Relaxed structures from a DFT study of La on Nb's site at the coherent twin boundary on (112) in Nb (Im-3m)

They can include metastable forms and reference structures, such as a clean host or a free molecule. Learned potentials proposed many of the starting structures, and made any amorphous part.

A guest at one site (LaNb155), relaxed in r2SCAN with the slip held:
156
Lattice="0 -9.3442 0 8.5832 4.6721 0 0 0 35.1298" pbc="T T T"
Nb 0.506 -7.008 0.627
Nb 3.361 -7.008 0.625
Nb 0.504 -2.336 0.627
Nb 3.367 -2.336 0.629
Nb 6.226 -2.336 0.646
Nb 6.22 2.336 0.636
Nb 2.41 -4.669 1.967
Nb 5.266 -4.677 1.979
Nb 8.134 -4.679 1.974
Nb 2.41 -0.003 1.967
Nb 5.266 0.005 1.979
Nb 8.134 0.007 1.974
Nb 1.438 -7.008 3.308
Nb 1.439 -2.336 3.314
Nb 4.314 -2.336 3.333
Nb 7.166 -2.336 3.322
Nb 4.3 2.336 3.318
Nb 7.155 2.336 3.322
Nb 0.48 -4.666 4.668
Nb 3.348 -4.669 4.667
Nb 6.198 -4.682 4.681
Nb 0.48 -0.006 4.668
Nb 3.348 -0.003 4.667
Nb 6.198 0.01 4.681
Nb 2.402 -7.008 5.982
Nb 2.375 -2.336 5.992
Nb 5.225 -2.336 6.035
Nb 8.075 -2.336 5.959
Nb 5.23 2.336 6.028
Nb 8.079 2.336 6.007
Nb 1.432 -4.63 7.308
Nb 1.432 -0.042 7.308
Nb 4.265 -4.674 7.362
Nb 7.114 -4.694 7.351
Nb 4.265 0.002 7.362
Nb 7.114 0.022 7.351
Nb 0.593 -2.336 8.741
Nb 3.408 -2.336 8.724
Nb 6.188 -2.336 8.717
La 0.592 -7.008 8.786
Nb 3.563 -7.008 8.793
Nb 6.347 2.336 8.775
Nb 4.894 -4.667 10.141
Nb 4.894 -0.005 10.141
Nb 7.69 -4.724 10.173
Nb 2.092 -4.623 10.158
Nb 2.092 -0.049 10.158
Nb 7.69 0.052 10.173
Nb 0.004 -2.336 11.527
Nb 2.889 -2.336 11.539
Nb 5.757 -2.336 11.517
Nb 5.736 2.336 11.538
Nb 0.035 -7.008 11.588
Nb 2.911 -7.008 11.552
Nb 0.964 -4.665 12.867
Nb 3.824 -4.657 12.86
Nb 6.679 -4.673 12.855
Nb 0.964 -0.007 12.867
Nb 3.824 -0.015 12.86
Nb 6.679 0.001 12.855
Nb 1.93 -7.008 14.218
Nb 1.916 -2.336 14.209
Nb 4.79 -2.336 14.202
Nb 7.657 -2.336 14.222
Nb 4.779 2.336 14.203
Nb 7.644 2.336 14.198
Nb 5.742 -4.673 15.541
Nb 5.742 0.001 15.541
Nb 0.024 -4.667 15.555
Nb 2.882 -4.667 15.558
Nb 0.024 -0.005 15.555
Nb 2.882 -0.005 15.558
Nb 0.983 -7.008 16.904
Nb 3.837 -7.008 16.904
Nb 0.972 -2.336 16.908
Nb 3.836 -2.336 16.907
Nb 6.701 -2.336 16.889
Nb 6.692 2.336 16.899
Nb 4.784 -4.671 18.246
Nb 7.642 -4.673 18.243
Nb 4.784 -0.002 18.246
Nb 7.642 0.001 18.243
Nb 1.922 -4.67 18.252
Nb 1.922 -0.002 18.252
Nb 0.009 -7.008 19.584
Nb 2.869 -7.008 19.588
Nb 0.005 -2.336 19.588
Nb 2.873 -2.336 19.588
Nb 5.735 -2.336 19.583
Nb 5.728 2.336 19.586
Nb 0.964 -4.672 20.94
Nb 3.826 -4.671 20.938
Nb 6.687 -4.671 20.934
Nb 0.964 0 20.94
Nb 3.826 -0.001 20.938
Nb 6.687 -0.001 20.934
Nb 1.924 -7.008 22.289
Nb 1.924 -2.336 22.289
Nb 4.787 -2.336 22.287
Nb 7.646 -2.336 22.285
Nb 4.785 2.336 22.287
Nb 7.645 2.336 22.287
Nb 0.04 -4.672 23.626
Nb 2.901 -4.672 23.627
Nb 5.763 -4.672 23.626
Nb 0.04 0 23.626
Nb 2.901 0 23.627
Nb 5.763 0 23.626
Nb 0.988 -7.008 24.944
Nb 3.85 -7.008 24.946
Nb 0.988 -2.336 24.946
Nb 3.85 -2.336 24.946
Nb 6.71 -2.336 24.946
Nb 6.71 2.336 24.945
Nb 1.836 -4.673 26.324
Nb 4.697 -4.672 26.325
Nb 7.558 -4.672 26.325
Nb 1.836 0.001 26.324
Nb 4.697 0 26.325
Nb 7.558 0 26.325
Nb 0.414 -7.008 27.683
Nb 3.276 -7.008 27.683
Nb 0.417 -2.336 27.683
Nb 3.276 -2.336 27.683
Nb 6.135 -2.336 27.683
Nb 6.138 2.336 27.684
Nb 2.433 -4.673 29.059
Nb 5.294 -4.672 29.06
Nb 8.154 -4.671 29.06
Nb 2.433 0 29.059
Nb 5.294 0 29.06
Nb 8.154 -0.001 29.06
Nb 1.488 -7.008 30.38
Nb 1.487 -2.336 30.379
Nb 4.349 -2.336 30.38
Nb 7.21 -2.336 30.385
Nb 4.351 2.336 30.381
Nb 7.211 2.336 30.381
Nb 0.511 -4.673 31.72
Nb 3.374 -4.672 31.719
Nb 6.234 -4.671 31.722
Nb 0.511 0.001 31.72
Nb 3.374 0 31.719
Nb 6.234 -0.001 31.722
Nb 2.413 -7.008 33.064
Nb 2.413 -2.336 33.064
Nb 5.276 -2.336 33.07
Nb 8.133 -2.336 33.075
Nb 5.275 2.336 33.07
Nb 8.133 2.336 33.071
Nb 1.457 -4.669 34.417
Nb 4.318 -4.669 34.417
Nb 7.175 -4.672 34.425
Nb 1.457 -0.003 34.417
Nb 4.318 -0.003 34.417
Nb 7.175 0 34.425

A guest at one site (LaNb155), relaxed in r2SCAN with the slip held:
156
Lattice="0 -9.3442 0 8.5832 4.6721 0 0 0 35.1298" pbc="T T T"
Nb 0.489 -7.002 0.629
Nb 3.346 -7.007 0.626
Nb 0.489 -2.342 0.629
Nb 3.346 -2.337 0.626
Nb 6.205 -2.332 0.629
Nb 6.205 2.332 0.629
Nb 2.389 -4.672 1.967
Nb 5.26 -4.672 1.969
Nb 8.118 -4.672 1.961
Nb 2.404 0 1.966
Nb 5.263 0 1.974
Nb 8.114 0 1.969
Nb 1.44 -7.007 3.33
Nb 1.44 -2.337 3.33
Nb 4.307 -2.345 3.314
Nb 7.162 -2.329 3.323
Nb 4.307 2.345 3.314
Nb 7.162 2.329 3.323
Nb 0.462 0 4.591
Nb 3.375 0 4.644
Nb 0.478 -4.672 4.679
Nb 3.356 -4.672 4.669
Nb 6.207 -4.672 4.688
Nb 6.223 0 4.678
Nb 2.412 -6.943 6.005
Nb 2.412 -2.401 6.005
Nb 5.248 -2.343 6.032
Nb 8.09 -2.329 6.03
Nb 5.248 2.343 6.032
Nb 8.09 2.329 6.03
Nb 4.432 0 7.345
Nb 1.436 -4.672 7.374
Nb 4.305 -4.672 7.381
Nb 7.082 -4.672 7.381
La 1.505 0 7.424
Nb 7.186 0 7.372
Nb 3.519 -6.963 8.783
Nb 0.615 -6.95 8.836
Nb 0.615 -2.394 8.836
Nb 3.519 -2.381 8.783
Nb 6.354 -2.349 8.775
Nb 6.354 2.349 8.775
Nb 4.855 0 10.117
Nb 7.724 0 10.14
Nb 2.021 -4.672 10.164
Nb 4.871 -4.672 10.163
Nb 7.7 -4.672 10.212
Nb 1.983 0 10.25
Nb -0.001 -6.996 11.536
Nb 2.855 -7.004 11.532
Nb -0.001 -2.348 11.536
Nb 2.855 -2.34 11.532
Nb 5.711 -2.326 11.528
Nb 5.711 2.326 11.528
Nb 3.809 0 12.842
Nb 6.658 0 12.842
Nb 0.942 -4.672 12.866
Nb 3.805 -4.672 12.863
Nb 6.668 -4.672 12.857
Nb 0.948 0 12.87
Nb 1.929 -7.002 14.208
Nb 1.929 -2.342 14.208
Nb 4.785 -2.331 14.198
Nb 7.645 -2.324 14.195
Nb 4.785 2.331 14.198
Nb 7.645 2.324 14.195
Nb 5.749 -4.672 15.536
Nb 0.029 0 15.544
Nb 5.74 0 15.545
Nb 0.02 -4.672 15.554
Nb 2.885 -4.672 15.55
Nb 2.884 0 15.552
Nb 0.981 -7.006 16.899
Nb 3.843 -7.007 16.899
Nb 0.981 -2.338 16.899
Nb 3.843 -2.337 16.899
Nb 6.703 -2.338 16.893
Nb 6.703 2.338 16.893
Nb 1.931 -4.672 18.242
Nb 4.796 -4.672 18.237
Nb 7.655 -4.672 18.236
Nb 1.93 0 18.243
Nb 4.791 0 18.242
Nb 7.652 0 18.24
Nb 0.021 -7.008 19.58
Nb 2.883 -7.007 19.583
Nb 0.021 -2.336 19.58
Nb 2.883 -2.337 19.583
Nb 5.744 -2.336 19.578
Nb 5.744 2.336 19.578
Nb 0.98 -4.672 20.931
Nb 3.841 -4.672 20.931
Nb 6.702 -4.672 20.927
Nb 0.98 0 20.931
Nb 3.841 0 20.933
Nb 6.701 0 20.929
Nb 1.938 -7.008 22.282
Nb 1.938 -2.336 22.282
Nb 4.799 -2.337 22.282
Nb 7.659 -2.336 22.28
Nb 4.799 2.337 22.282
Nb 7.659 2.336 22.28
Nb 0.053 -4.672 23.62
Nb 2.914 -4.672 23.621
Nb 5.775 -4.672 23.621
Nb 0.053 0 23.62
Nb 2.914 0 23.621
Nb 5.775 0 23.621
Nb 0.997 -7.008 24.941
Nb 3.858 -7.008 24.942
Nb 0.997 -2.336 24.941
Nb 3.858 -2.336 24.942
Nb 6.719 -2.336 24.941
Nb 6.719 2.336 24.941
Nb 1.84 -4.672 26.319
Nb 4.703 -4.672 26.32
Nb 7.562 -4.672 26.317
Nb 1.838 0 26.319
Nb 4.701 0 26.32
Nb 7.561 0 26.319
Nb 0.404 -7.009 27.677
Nb 3.264 -7.008 27.677
Nb 0.404 -2.336 27.677
Nb 3.264 -2.336 27.677
Nb 6.126 -2.336 27.679
Nb 6.126 2.336 27.679
Nb 2.417 -4.672 29.055
Nb 5.277 -4.672 29.058
Nb 8.139 -4.672 29.057
Nb 2.418 0 29.056
Nb 5.28 0 29.056
Nb 8.14 0 29.056
Nb 1.47 -7.009 30.374
Nb 1.47 -2.335 30.374
Nb 4.331 -2.336 30.377
Nb 7.193 -2.337 30.377
Nb 4.331 2.336 30.377
Nb 7.193 2.337 30.377
Nb 0.491 -4.672 31.715
Nb 3.352 -4.672 31.716
Nb 6.216 -4.672 31.715
Nb 0.493 0 31.718
Nb 3.354 0 31.715
Nb 6.215 0 31.714
Nb 2.395 -7.007 33.064
Nb 2.395 -2.337 33.064
Nb 5.257 -2.338 33.063
Nb 8.116 -2.338 33.068
Nb 5.257 2.338 33.063
Nb 8.116 2.338 33.068
Nb 1.434 -4.672 34.414
Nb 4.298 -4.672 34.415
Nb 7.162 -4.672 34.424
Nb 1.443 0 34.415
Nb 4.298 0 34.416
Nb 7.158 0 34.417

A guest at one site (LaNb155), relaxed in r2SCAN with the slip held:
156
Lattice="0 -9.3442 0 8.5832 4.6721 0 0 0 35.1298" pbc="T T T"
Nb 0.486 -7.008 0.608
Nb 3.357 -7.008 0.61
Nb 0.485 -2.336 0.623
Nb 3.341 -2.336 0.624
Nb 6.213 -2.336 0.628
Nb 6.215 2.336 0.624
Nb 2.394 -4.669 1.968
Nb 5.268 -4.66 1.968
Nb 8.116 -4.676 1.969
Nb 2.394 -0.003 1.968
Nb 5.268 -0.012 1.968
Nb 8.116 0.004 1.969
Nb 1.419 -7.008 3.249
Nb 1.432 -2.336 3.321
Nb 4.325 -2.336 3.32
Nb 7.174 -2.336 3.345
Nb 4.336 2.336 3.287
Nb 7.171 2.336 3.32
Nb 6.213 -4.673 4.697
Nb 0.465 -4.644 4.677
Nb 3.385 -4.603 4.652
Nb 3.385 -0.069 4.652
Nb 0.465 -0.028 4.677
Nb 6.213 0.001 4.697
La 2.396 -7.008 6.044
Nb 2.377 -2.336 6.048
Nb 5.323 2.336 6.044
Nb 8.11 2.336 6.034
Nb 5.236 -2.336 6.066
Nb 8.037 -2.336 6.077
Nb 7.173 -4.664 7.389
Nb 1.422 -4.605 7.43
Nb 4.326 -4.638 7.404
Nb 1.422 -0.068 7.43
Nb 4.326 -0.034 7.404
Nb 7.173 -0.008 7.389
Nb 0.573 -7.008 8.821
Nb 0.583 -2.336 8.793
Nb 3.47 -2.336 8.794
Nb 6.319 -2.336 8.799
Nb 6.349 2.336 8.772
Nb 3.541 -7.008 8.856
Nb 2.026 -4.668 10.156
Nb 4.892 -4.677 10.163
Nb 7.748 -4.678 10.157
Nb 2.026 -0.004 10.156
Nb 4.892 0.005 10.163
Nb 7.748 0.006 10.157
Nb 2.871 -7.008 11.526
Nb 2.861 -2.336 11.537
Nb 5.719 -2.336 11.534
Nb 8.58 -2.336 11.523
Nb 5.728 2.336 11.53
Nb 0.006 -2.336 11.552
Nb 0.952 -4.671 12.857
Nb 3.813 -4.673 12.855
Nb 6.672 -4.675 12.857
Nb 0.952 -0.002 12.857
Nb 3.813 0.001 12.855
Nb 6.672 0.003 12.857
Nb 1.93 -7.008 14.193
Nb 1.93 -2.336 14.199
Nb 4.79 -2.336 14.193
Nb 7.65 -2.336 14.189
Nb 4.787 2.336 14.198
Nb 7.648 2.336 14.201
Nb 0.022 -4.674 15.545
Nb 2.883 -4.673 15.547
Nb 5.744 -4.67 15.545
Nb 0.022 0.002 15.545
Nb 2.883 0.001 15.547
Nb 5.744 -0.002 15.545
Nb 0.978 -7.008 16.895
Nb 3.837 -7.008 16.896
Nb 0.981 -2.336 16.898
Nb 3.839 -2.336 16.897
Nb 6.7 -2.336 16.896
Nb 6.701 2.336 16.896
Nb 1.927 -4.672 18.238
Nb 4.788 -4.672 18.237
Nb 7.649 -4.672 18.236
Nb 1.927 0 18.238
Nb 4.788 0 18.237
Nb 7.649 0 18.236
Nb 0.014 -7.008 19.577
Nb 2.876 -7.008 19.579
Nb 0.014 -2.336 19.578
Nb 2.876 -2.336 19.581
Nb 5.737 -2.336 19.578
Nb 5.736 2.336 19.579
Nb 0.971 -4.672 20.93
Nb 3.833 -4.672 20.93
Nb 6.693 -4.672 20.929
Nb 0.971 0 20.93
Nb 3.833 0 20.93
Nb 6.693 0 20.929
Nb 1.93 -7.008 22.279
Nb 1.932 -2.336 22.279
Nb 4.792 -2.336 22.278
Nb 7.653 -2.336 22.279
Nb 4.791 2.336 22.278
Nb 7.653 2.336 22.278
Nb 0.046 -4.672 23.618
Nb 2.907 -4.672 23.618
Nb 5.768 -4.673 23.617
Nb 0.046 0 23.618
Nb 2.907 0 23.618
Nb 5.768 0 23.617
Nb 0.991 -7.008 24.94
Nb 3.852 -7.008 24.939
Nb 0.991 -2.336 24.939
Nb 3.852 -2.336 24.939
Nb 6.713 -2.336 24.938
Nb 6.713 2.336 24.938
Nb 1.837 -4.673 26.316
Nb 4.698 -4.673 26.316
Nb 7.559 -4.672 26.316
Nb 1.837 0.001 26.316
Nb 4.698 0 26.316
Nb 7.559 0 26.316
Nb 0.407 -7.008 27.677
Nb 3.268 -7.008 27.675
Nb 0.408 -2.336 27.675
Nb 3.268 -2.336 27.674
Nb 6.128 -2.336 27.675
Nb 6.13 2.336 27.674
Nb 2.421 -4.673 29.051
Nb 5.283 -4.672 29.052
Nb 8.144 -4.671 29.052
Nb 2.421 0.001 29.051
Nb 5.283 0 29.052
Nb 8.144 -0.001 29.052
Nb 1.476 -7.008 30.376
Nb 1.473 -2.336 30.372
Nb 4.336 -2.336 30.372
Nb 7.2 -2.336 30.373
Nb 4.337 2.336 30.372
Nb 7.197 2.336 30.372
Nb 0.499 -4.674 31.714
Nb 3.361 -4.671 31.711
Nb 6.222 -4.67 31.71
Nb 0.499 0.002 31.714
Nb 3.361 -0.001 31.711
Nb 6.222 -0.002 31.71
Nb 2.408 -7.008 33.062
Nb 2.398 -2.336 33.057
Nb 5.258 -2.336 33.058
Nb 8.123 -2.336 33.071
Nb 5.265 2.336 33.06
Nb 8.12 2.336 33.063
Nb 1.446 -4.667 34.412
Nb 4.303 -4.669 34.411
Nb 7.161 -4.674 34.417
Nb 1.446 -0.005 34.412
Nb 4.303 -0.003 34.411
Nb 7.161 0.002 34.417

A guest at one site (LaNb155), relaxed in r2SCAN with the slip held:
156
Lattice="0 -9.3442 0 8.5832 4.6721 0 0 0 35.1298" pbc="T T T"
Nb 0.464 -6.98 0.631
Nb 3.379 -6.932 0.602
Nb 0.464 -2.364 0.631
Nb 3.379 -2.413 0.602
Nb 6.213 -2.333 0.648
Nb 6.213 2.333 0.648
Nb 2.41 -4.672 2.01
Nb 5.272 -4.672 2.017
Nb 8.051 -4.672 2.004
La 2.428 0 1.981
Nb 5.359 0 2.004
Nb 8.136 0 1.996
Nb 1.44 -6.938 3.412
Nb 1.44 -2.406 3.412
Nb 4.351 -2.365 3.392
Nb 7.189 -2.342 3.372
Nb 7.189 2.342 3.372
Nb 4.351 2.365 3.392
Nb 0.492 -4.672 4.748
Nb 3.386 -4.672 4.746
Nb 6.237 -4.672 4.745
Nb 6.226 0 4.732
Nb 0.492 0 4.762
Nb 3.399 0 4.816
Nb 2.4 -7.001 6.087
Nb 2.4 -2.343 6.087
Nb 5.266 -2.345 6.089
Nb 8.117 -2.33 6.087
Nb 5.266 2.345 6.089
Nb 8.117 2.33 6.087
Nb 1.454 -4.672 7.408
Nb 4.318 -4.672 7.41
Nb 7.178 -4.672 7.407
Nb 1.447 0 7.417
Nb 4.311 0 7.421
Nb 7.167 0 7.405
Nb 0.603 -7.005 8.789
Nb 3.46 -7.002 8.787
Nb 0.603 -2.339 8.789
Nb 3.46 -2.342 8.787
Nb 6.329 -2.338 8.784
Nb 6.329 2.338 8.784
Nb 2.028 -4.672 10.149
Nb 4.893 -4.672 10.147
Nb 7.753 -4.672 10.147
Nb 2.028 0 10.149
Nb 4.888 0 10.14
Nb 7.752 0 10.146
Nb 0.01 -7.008 11.524
Nb 2.871 -7.008 11.524
Nb 0.01 -2.337 11.524
Nb 2.871 -2.336 11.524
Nb 5.732 -2.336 11.522
Nb 5.732 2.336 11.522
Nb 0.954 -4.672 12.846
Nb 3.816 -4.672 12.846
Nb 6.676 -4.672 12.845
Nb 0.954 0 12.845
Nb 3.816 0 12.842
Nb 6.674 0 12.841
Nb 1.929 -7.008 14.185
Nb 1.929 -2.336 14.185
Nb 4.79 -2.336 14.184
Nb 7.65 -2.336 14.183
Nb 4.79 2.336 14.184
Nb 7.65 2.336 14.183
Nb 0.024 -4.672 15.534
Nb 2.886 -4.672 15.534
Nb 5.747 -4.672 15.534
Nb 0.024 0 15.533
Nb 2.885 0 15.533
Nb 5.745 0 15.532
Nb 0.98 -7.008 16.884
Nb 3.841 -7.008 16.884
Nb 0.98 -2.336 16.884
Nb 3.841 -2.336 16.884
Nb 6.703 -2.336 16.883
Nb 6.703 2.336 16.883
Nb 1.928 -4.672 18.225
Nb 4.789 -4.672 18.226
Nb 7.65 -4.672 18.226
Nb 1.928 0 18.225
Nb 4.788 0 18.225
Nb 7.65 0 18.225
Nb 0.014 -7.008 19.566
Nb 2.875 -7.009 19.567
Nb 0.014 -2.336 19.566
Nb 2.875 -2.335 19.567
Nb 5.736 -2.336 19.567
Nb 5.736 2.336 19.567
Nb 0.969 -4.672 20.916
Nb 3.831 -4.672 20.918
Nb 6.692 -4.672 20.918
Nb 0.971 0 20.918
Nb 3.831 0 20.918
Nb 6.692 0 20.916
Nb 1.928 -7.008 22.266
Nb 1.928 -2.336 22.266
Nb 4.789 -2.336 22.267
Nb 7.65 -2.337 22.267
Nb 4.789 2.336 22.267
Nb 7.65 2.337 22.267
Nb 0.042 -4.672 23.605
Nb 2.903 -4.672 23.605
Nb 5.764 -4.672 23.607
Nb 0.044 0 23.608
Nb 2.903 0 23.606
Nb 5.764 0 23.605
Nb 0.986 -7.009 24.927
Nb 3.847 -7.008 24.926
Nb 0.986 -2.335 24.927
Nb 3.847 -2.336 24.926
Nb 6.709 -2.337 24.927
Nb 6.709 2.337 24.927
Nb 1.828 -4.672 26.302
Nb 4.692 -4.672 26.304
Nb 7.558 -4.672 26.305
Nb 1.835 0 26.304
Nb 4.695 0 26.303
Nb 7.552 0 26.302
Nb 0.398 -7.008 27.665
Nb 3.259 -7.008 27.662
Nb 0.398 -2.336 27.665
Nb 3.259 -2.337 27.662
Nb 6.122 -2.337 27.661
Nb 6.122 2.337 27.661
Nb 2.412 -4.672 29.037
Nb 5.274 -4.672 29.039
Nb 8.133 -4.672 29.048
Nb 2.416 0 29.042
Nb 5.273 0 29.04
Nb 8.133 0 29.041
Nb 1.467 -7.003 30.362
Nb 1.467 -2.342 30.362
Nb 4.325 -2.338 30.359
Nb 7.183 -2.333 30.365
Nb 4.325 2.338 30.359
Nb 7.183 2.333 30.365
Nb 0.479 -4.672 31.699
Nb 3.341 -4.672 31.699
Nb 6.21 -4.672 31.704
Nb 0.485 0 31.69
Nb 3.353 0 31.694
Nb 6.209 0 31.704
Nb 2.383 -7.003 33.054
Nb 2.383 -2.341 33.054
Nb 5.254 -2.345 33.051
Nb 8.105 -2.328 33.056
Nb 5.254 2.345 33.051
Nb 8.105 2.328 33.056
Nb 1.401 0 34.332
Nb 1.419 -4.672 34.409
Nb 4.311 -4.672 34.402
Nb 7.157 -4.672 34.425
Nb 4.325 0 34.38
Nb 7.16 0 34.412

A guest at one site (LaNb155), relaxed in r2SCAN with the slip held:
156
Lattice="0 -9.3442 0 8.5832 4.6721 0 0 0 35.1298" pbc="T T T"
Nb 6.225 2.336 0.644
La 0.498 -7.008 0.657
Nb 3.446 -7.008 0.656
Nb 0.498 -2.336 0.657
Nb 3.354 -2.336 0.67
Nb 6.133 -2.336 0.658
Nb 5.284 -4.666 2.014
Nb 2.449 -4.645 2.036
Nb 2.449 -0.027 2.036
Nb 5.284 -0.006 2.014
Nb 8.117 -4.746 2.054
Nb 8.117 0.074 2.054
Nb 1.483 -2.336 3.392
Nb 4.33 -2.336 3.393
Nb 7.17 -2.336 3.412
Nb 4.331 2.336 3.373
Nb 7.177 2.336 3.397
Nb 1.502 -7.008 3.463
Nb 0.518 -4.668 4.744
Nb 3.384 -4.665 4.744
Nb 6.234 -4.678 4.743
Nb 0.518 -0.004 4.744
Nb 3.384 -0.008 4.744
Nb 6.234 0.006 4.743
Nb 2.405 -7.008 6.096
Nb 2.403 -2.336 6.086
Nb 5.259 -2.336 6.084
Nb 8.117 -2.336 6.093
Nb 5.26 2.336 6.082
Nb 8.127 2.336 6.088
Nb 1.448 -4.668 7.405
Nb 4.315 -4.668 7.402
Nb 7.172 -4.674 7.407
Nb 1.448 -0.004 7.405
Nb 4.315 -0.004 7.402
Nb 7.172 0.002 7.407
Nb 0.597 -7.008 8.784
Nb 3.462 -7.008 8.776
Nb 0.605 -2.336 8.786
Nb 3.463 -2.336 8.783
Nb 6.324 -2.336 8.782
Nb 6.327 2.336 8.786
Nb 2.029 -4.672 10.143
Nb 4.89 -4.671 10.141
Nb 7.751 -4.673 10.145
Nb 2.029 0 10.143
Nb 4.89 -0.001 10.141
Nb 7.751 0 10.145
Nb 0.013 -7.008 11.52
Nb 2.874 -7.008 11.517
Nb 0.011 -2.336 11.522
Nb 2.873 -2.336 11.521
Nb 5.733 -2.336 11.521
Nb 5.734 2.336 11.519
Nb 0.955 -4.672 12.841
Nb 3.816 -4.672 12.84
Nb 6.677 -4.672 12.841
Nb 0.955 0 12.841
Nb 3.816 0 12.84
Nb 6.677 0 12.841
Nb 1.929 -7.008 14.18
Nb 1.93 -2.336 14.181
Nb 4.79 -2.336 14.18
Nb 7.652 -2.336 14.181
Nb 4.79 2.336 14.179
Nb 7.651 2.336 14.182
Nb 0.026 -4.672 15.53
Nb 2.887 -4.672 15.53
Nb 5.748 -4.672 15.53
Nb 0.026 0 15.53
Nb 2.887 0 15.53
Nb 5.748 0 15.53
Nb 0.982 -7.008 16.88
Nb 3.842 -7.008 16.879
Nb 0.982 -2.336 16.88
Nb 3.843 -2.336 16.881
Nb 6.704 -2.336 16.881
Nb 6.704 2.336 16.881
Nb 1.928 -4.672 18.222
Nb 4.79 -4.672 18.222
Nb 7.651 -4.672 18.222
Nb 1.928 0 18.222
Nb 4.79 0 18.222
Nb 7.651 0 18.222
Nb 0.014 -7.008 19.564
Nb 2.875 -7.008 19.563
Nb 0.014 -2.336 19.563
Nb 2.876 -2.336 19.563
Nb 5.737 -2.336 19.564
Nb 5.736 2.336 19.563
Nb 0.97 -4.672 20.914
Nb 3.831 -4.672 20.914
Nb 6.692 -4.672 20.914
Nb 0.97 0 20.914
Nb 3.831 0 20.914
Nb 6.692 0 20.914
Nb 1.927 -7.008 22.263
Nb 1.928 -2.336 22.262
Nb 4.789 -2.336 22.264
Nb 7.65 -2.336 22.264
Nb 4.789 2.336 22.263
Nb 7.649 2.336 22.263
Nb 0.041 -4.672 23.603
Nb 2.902 -4.672 23.603
Nb 5.763 -4.672 23.604
Nb 0.041 0 23.603
Nb 2.902 0 23.603
Nb 5.763 0 23.604
Nb 0.983 -7.008 24.924
Nb 3.846 -7.008 24.923
Nb 0.985 -2.336 24.922
Nb 3.846 -2.336 24.924
Nb 6.705 -2.336 24.926
Nb 6.707 2.336 24.923
Nb 1.828 -4.672 26.299
Nb 4.689 -4.673 26.302
Nb 7.55 -4.672 26.301
Nb 1.828 0 26.299
Nb 4.689 0.001 26.302
Nb 7.55 0 26.301
Nb 0.399 -7.008 27.659
Nb 3.255 -7.008 27.662
Nb 0.391 -2.336 27.657
Nb 3.252 -2.336 27.658
Nb 6.117 -2.336 27.668
Nb 6.116 2.336 27.661
Nb 2.407 -4.67 29.037
Nb 5.264 -4.676 29.041
Nb 8.131 -4.676 29.038
Nb 2.407 -0.002 29.037
Nb 5.264 0.004 29.041
Nb 8.131 0.004 29.038
Nb 7.174 -2.336 30.348
Nb 1.463 -7.008 30.351
Nb 1.452 -2.336 30.356
Nb 4.319 -2.336 30.362
Nb 4.32 2.336 30.359
Nb 7.176 2.336 30.357
Nb 0.478 -4.668 31.699
Nb 3.345 -4.666 31.7
Nb 6.195 -4.68 31.7
Nb 0.478 -0.004 31.699
Nb 3.345 -0.006 31.7
Nb 6.195 0.008 31.7
Nb 2.409 -7.008 33.032
Nb 2.402 -2.336 33.047
Nb 8.077 -2.336 32.98
Nb 5.248 -2.336 33.07
Nb 5.249 2.336 33.051
Nb 8.096 2.336 33.052
Nb 4.296 -4.678 34.429
Nb 7.13 -4.699 34.408
Nb 1.462 -4.598 34.389
Nb 1.462 -0.074 34.389
Nb 4.296 0.006 34.429
Nb 7.13 0.027 34.408
